Relaxed surfaces of GaCuBe2Te4 (Pmn21)

Miller indices refer to the conventional cell with roughly a = 8.2 Å, b = 7.1 Å, c = 6.8 Å. A slab's termination, or an adsorbate's site, needn't be the most stable one. Unless it was free, the lattice is the bulk crystal's, which may come from another functional.

A (110) slab (8 Be, 4 Cu, 4 Ga and 16 Te atoms), relaxed in r2SCAN+rVV10:
32
Lattice="6.7704 0 0 0 10.8316 0 0 0 24.2259" pbc="T T F"
Te 4.15 2.288 7.062
Te 0.957 10.725 7.421
Cu 6.527 2.066 7.768
Be 3.145 0.425 8.109
Te 4.36 6.358 8.436
Ga 3.509 3.93 8.962
Te 0.833 3.915 9.076
Be 6.575 6.049 9.183
Te 4.187 9.982 9.838
Ga 0.05 10.121 9.757
Te 0.994 7.718 10.324
Be 3.457 7.678 10.28
Be 0.066 3.095 11.273
Te 4.378 3.119 11.299
Te 0.865 0.831 11.744
Cu 3.41 0.779 11.652
Te 4.25 6.9 12.482
Cu 0.025 6.952 12.574
Te 0.993 4.612 12.927
Be 3.451 4.636 12.953
Te 4.379 0.013 13.902
Be 0.072 0.053 13.946
Te 0.802 8.58 14.388
Ga 3.435 8.442 14.469
Be 3.19 1.682 15.043
Te 4.218 3.816 15.15
Ga 0.123 3.801 15.264
Te 0.974 1.373 15.79
Be 6.53 7.306 16.117
Cu 3.142 5.665 16.458
Te 4.342 7.837 16.805
Te 0.765 5.443 17.164

A (100) slab (8 Be, 4 Cu, 4 Ga and 16 Te atoms), relaxed in r2SCAN+rVV10 with the first 16 atoms held:
32
Lattice="6.7704 0 0 0 7.0819 0 0 0 28.6587" pbc="T T F"
Cu 3.355 1.169 11.228
Te 0.816 1.274 11.228
Te 4.136 5.825 11.228
Ga 6.766 5.864 11.228
Te 4.32 2.438 13.221
Be 0.008 2.391 13.275
Te 0.935 4.644 13.333
Be 3.394 4.691 13.278
Ga 3.381 1.218 15.326
Te 0.75 1.257 15.326
Te 4.201 5.808 15.326
Cu 6.741 5.913 15.326
Te 0.935 4.644 17.318
Be 0.008 2.391 17.376
Te 4.32 2.438 17.431
Be 3.394 4.691 17.373
Te 0.69 1.402 7.031
Te 4.127 5.724 7.067
Ga 3.084 0.87 7.662
Cu 6.492 6.271 7.653
Te 0.927 4.63 9.117
Be 0.025 2.354 9.16
Te 4.337 2.477 9.227
Be 3.389 4.723 9.161
Te 0.84 1.246 19.4
Te 4.129 5.857 19.405
Ga 0 5.818 19.469
Cu 3.41 1.305 19.576
Be 3.238 4.174 20.882
Be 6.49 2.662 20.983
Te 0.974 4.613 21.592
Te 4.32 2.312 21.763

A (010) slab (8 Be, 4 Cu, 4 Ga and 16 Te atoms), relaxed in r2SCAN+rVV10:
32
Lattice="6.7704 0 0 0 8.1957 0 0 0 26.2175" pbc="T T F"
Te 0.896 2.1 7.01
Te 0.896 6.096 7.01
Be 3.072 2.056 7.797
Be 3.072 6.139 7.797
Te 4.214 0 8.232
Ga 0.134 0 8.3
Te 4.257 4.098 8.321
Cu 0.072 4.098 8.378
Cu 3.394 0 10.678
Te 0.853 0 10.846
Te 0.79 4.098 10.829
Ga 3.417 4.098 10.844
Be 0.061 2.049 11.958
Te 4.368 1.975 11.999
Be 0.061 6.147 11.958
Te 4.368 6.221 11.999
Te 0.982 2.123 14.219
Te 0.982 6.073 14.219
Be 3.446 2.049 14.259
Be 3.446 6.147 14.259
Ga 0.032 0 15.374
Te 4.175 0 15.388
Te 4.239 4.098 15.371
Cu 0.009 4.098 15.54
Cu 3.457 0 17.839
Te 0.872 0 17.896
Ga 3.519 4.098 17.917
Te 0.828 4.098 17.985
Be 6.458 2.041 18.42
Be 6.458 6.154 18.42
Te 4.282 1.998 19.207
Te 4.282 6.198 19.207

A (210) slab (12 Be, 6 Cu, 6 Ga and 24 Te atoms), relaxed in r2SCAN+rVV10:
48
Lattice="6.7704 0 0 0 16.3641 0 0 0 22.63" pbc="T T F"
Te 4.084 0.904 7.003
Te 4.091 9.091 6.983
Te 4.305 13.357 7.031
Te 4.329 5.153 7.102
Cu 6.443 0.969 7.729
Be 6.47 13.275 7.783
Be 6.533 5.112 7.885
Ga 6.421 9.199 7.856
Te 1.048 7.065 8.164
Te 0.989 15.252 8.223
Be 3.536 7.133 8.308
Cu 3.511 11.252 8.259
Be 3.525 15.273 8.286
Ga 3.499 2.996 8.378
Te 0.811 3.077 8.473
Te 0.94 11.33 8.482
Te 4.259 7.095 10.644
Cu 0.046 7.211 10.569
Te 4.394 11.32 10.671
Ga 0.05 15.303 10.689
Te 4.188 15.292 10.69
Be 0.049 3.075 10.809
Be 0.087 11.293 10.826
Te 4.359 3.073 10.861
Te 0.973 5.109 11.769
Be 3.434 5.107 11.821
Be 3.472 13.254 11.804
Ga 3.435 9.244 11.941
Te 0.802 9.254 11.94
Te 0.874 1.087 11.986
Te 1.009 13.227 11.959
Cu 3.432 0.971 12.061
Te 4.325 13.216 14.148
Te 4.196 5.105 14.157
Be 0.151 1.049 14.322
Ga 0.114 5.186 14.252
Be 0.139 9.273 14.344
Te 4.375 9.295 14.406
Cu 0.126 13.294 14.371
Te 4.433 1.117 14.466
Be 3.148 3.07 14.745
Be 3.084 11.272 14.847
Ga 3.036 15.347 14.774
Cu 3.057 7.213 14.901
Te 0.944 3.029 15.528
Te 0.698 7.278 15.627
Te 0.92 11.189 15.599
Te 0.705 15.455 15.647

A (100) slab (16 Be, 8 Cu, 8 Ga and 32 Te atoms), relaxed in r2SCAN+rVV10:
64
Lattice="6.7704 0 0 0 14.1638 0 0 0 30.7638" pbc="T T F"
Te 4.337 9.328 6.929
Te 0.999 11.659 7.104
Be 6.481 9.753 7.726
Be 3.245 11.176 7.812
Te 0.711 1.311 9.084
Cu 3.497 8.317 9.148
Te 4.079 5.79 9.151
Ga 0.099 12.969 9.214
Te 0.91 8.401 9.322
Te 4.199 12.826 9.275
Cu 3.074 0.868 9.667
Ga 6.468 6.176 9.79
Be 0.023 2.267 11.196
Te 4.331 2.44 11.168
Be 3.453 4.737 11.24
Te 0.987 4.547 11.274
Te 4.366 9.526 11.253
Be 0.056 9.534 11.373
Te 0.983 11.761 11.375
Be 3.441 11.777 11.363
Cu 0.012 5.886 13.243
Ga 3.404 1.23 13.302
Te 0.773 1.263 13.313
Te 4.233 5.799 13.319
Ga 3.429 8.296 13.349
Te 0.793 8.324 13.362
Te 4.237 12.902 13.384
Cu 0.003 13.005 13.369
Te 0.963 4.653 15.29
Be 0.034 2.393 15.351
Te 4.347 2.445 15.412
Be 3.424 4.696 15.358
Be 0.039 9.468 15.405
Te 0.962 11.719 15.352
Be 3.419 11.77 15.413
Te 4.348 9.51 15.474
Cu 3.389 1.159 17.395
Te 0.852 1.262 17.38
Te 4.178 5.84 17.401
Ga 0.043 5.868 17.415
Te 0.848 8.364 17.445
Cu 3.397 8.278 17.521
Ga 0.019 12.934 17.462
Te 4.159 12.901 17.45
Be 0.056 2.387 19.401
Te 4.369 2.403 19.388
Be 3.442 4.629 19.391
Te 0.981 4.638 19.51
Be 0.067 9.426 19.523
Te 4.372 9.616 19.49
Te 0.946 11.724 19.596
Be 3.408 11.897 19.568
Ga 3.083 7.988 20.974
Cu 6.46 13.296 21.096
Te 4.295 5.763 21.441
Ga 3.484 1.195 21.55
Te 0.814 1.337 21.489
Cu 0.112 5.847 21.616
Te 0.694 8.374 21.612
Te 4.096 12.853 21.68
Be 6.63 2.988 22.952
Be 3.096 4.411 23.038
Te 4.384 2.505 23.66
Te 0.951 4.836 23.835
